Relaxed structures: AgZnIn

In AgZnIn, one In atom in 9 was replaced by Mg, Cd or Sn. All runs used one cell of 27 atoms, in which the atoms and the lattice relaxed.

AgZnIn (P3m1), relaxed in r2SCAN:
{"group": "P3m1", "cell": {"a": 3.127, "c": 6.735}, "sites": [["Ag", "1a", 0, 0, 0.0137], ["In", "1b", "1/3", "2/3", 0.6605], ["Zn", "1c", "2/3", "1/3", 0.3121]]}

Mg substituting for In in AgZnIn (P3m1), 1 in 9, relaxed in r2SCAN:
{"group": "R3m", "cell": {"a": 9.315, "c": 20.249}, "sites": [["Ag", "9b", 0.2161, 0.1081, 0.11], ["Ag", "9b", 0.2191, 0.1095, 0.7868], ["Ag", "9b", 0.2211, 0.4421, 0.1163], ["In", "3a", 0, 0, 0.6672], ["In", "3a", 0, 0, 0.9858], ["In", "18c", 0.0015, 0.3307, 0.3316], ["Mg", "3a", 0, 0, 0.3355], ["Zn", "9b", 0.0785, 0.5393, 0.548], ["Zn", "9b", 0.1029, 0.2059, 0.2157], ["Zn", "9b", 0.108, 0.2161, 0.5501]]}

Mg substituting for In in AgZnIn (P3m1), 1 in 9, relaxed in PBEsol:
{"group": "R3m", "cell": {"a": 9.224, "c": 20.077}, "sites": [["Ag", "9b", 0.221, 0.442, 0.7826], ["Ag", "9b", 0.2214, 0.4429, 0.1167], ["Ag", "9b", 0.222, 0.111, 0.7793], ["In", "3a", 0, 0, 0.3331], ["In", "3a", 0, 0, 0.6612], ["In", "18c", 0.0004, 0.3301, 0.9975], ["Mg", "3a", 0, 0, 0.0025], ["Zn", "9b", 0.1016, 0.5508, 0.2147], ["Zn", "9b", 0.1046, 0.2092, 0.8827], ["Zn", "9b", 0.1092, 0.2183, 0.2163]]}

Cd substituting for In in AgZnIn (P3m1), 1 in 9, relaxed in r2SCAN:
{"group": "R3m", "cell": {"a": 9.341, "c": 20.235}, "sites": [["Ag", "9b", 0.2173, 0.1087, 0.1109], ["Ag", "9b", 0.2188, 0.1094, 0.7856], ["Ag", "9b", 0.2209, 0.4417, 0.1171], ["Cd", "3a", 0, 0, 0.3348], ["In", "3a", 0, 0, 0.6662], ["In", "3a", 0, 0, 0.9883], ["In", "18c", 0.0018, 0.3314, 0.3315], ["Zn", "9b", 0.0842, 0.5421, 0.5481], ["Zn", "9b", 0.1035, 0.2071, 0.2153], ["Zn", "9b", 0.1102, 0.2204, 0.5499]]}

Cd substituting for In in AgZnIn (P3m1), 1 in 9, relaxed in PBEsol:
{"group": "R3m", "cell": {"a": 9.241, "c": 20.076}, "sites": [["Ag", "9b", 0.2218, 0.4436, 0.7831], ["Ag", "9b", 0.2221, 0.4443, 0.4466], ["Ag", "9b", 0.2222, 0.4444, 0.1161], ["Cd", "3a", 0, 0, 0.9997], ["In", "3a", 0, 0, 0.3321], ["In", "3a", 0, 0, 0.6624], ["In", "18c", 0.0006, 0.3305, 0.9978], ["Zn", "9b", 0.1041, 0.5521, 0.2151], ["Zn", "9b", 0.106, 0.212, 0.8821], ["Zn", "9b", 0.1109, 0.5554, 0.883]]}

Sn substituting for In in AgZnIn (P3m1), 1 in 9, relaxed in r2SCAN (doubtful: the cells may differ in a second way, such as a distortion that only some of them made, so their differences needn't come from the stated change):
{"group": "R3m", "cell": {"a": 9.445, "c": 20.086}, "sites": [["Ag", "9b", 0.214, 0.107, 0.4438], ["Ag", "9b", 0.2169, 0.4339, 0.4495], ["Ag", "9b", 0.2187, 0.1093, 0.1211], ["In", "3a", 0, 0, 0.0025], ["In", "3a", 0, 0, 0.6705], ["In", "18c", 0.0044, 0.3356, 0.6649], ["Sn", "3a", 0, 0, 0.3175], ["Zn", "9b", 0.0766, 0.5383, 0.8811], ["Zn", "9b", 0.1038, 0.2075, 0.5489], ["Zn", "9b", 0.1047, 0.2093, 0.882]]}

Sn substituting for In in AgZnIn (P3m1), 1 in 9, relaxed in PBEsol:
{"group": "R3m", "cell": {"a": 9.345, "c": 19.93}, "sites": [["Ag", "9b", 0.2153, 0.1077, 0.4456], ["Ag", "9b", 0.2185, 0.1092, 0.1187], ["Ag", "9b", 0.2218, 0.4436, 0.4488], ["In", "3a", 0, 0, 0.0003], ["In", "3a", 0, 0, 0.6656], ["In", "18c", 0.0031, 0.3345, 0.6658], ["Sn", "3a", 0, 0, 0.3226], ["Zn", "9b", 0.0873, 0.5436, 0.8814], ["Zn", "9b", 0.1087, 0.2174, 0.8825], ["Zn", "9b", 0.1092, 0.2183, 0.5482]]}
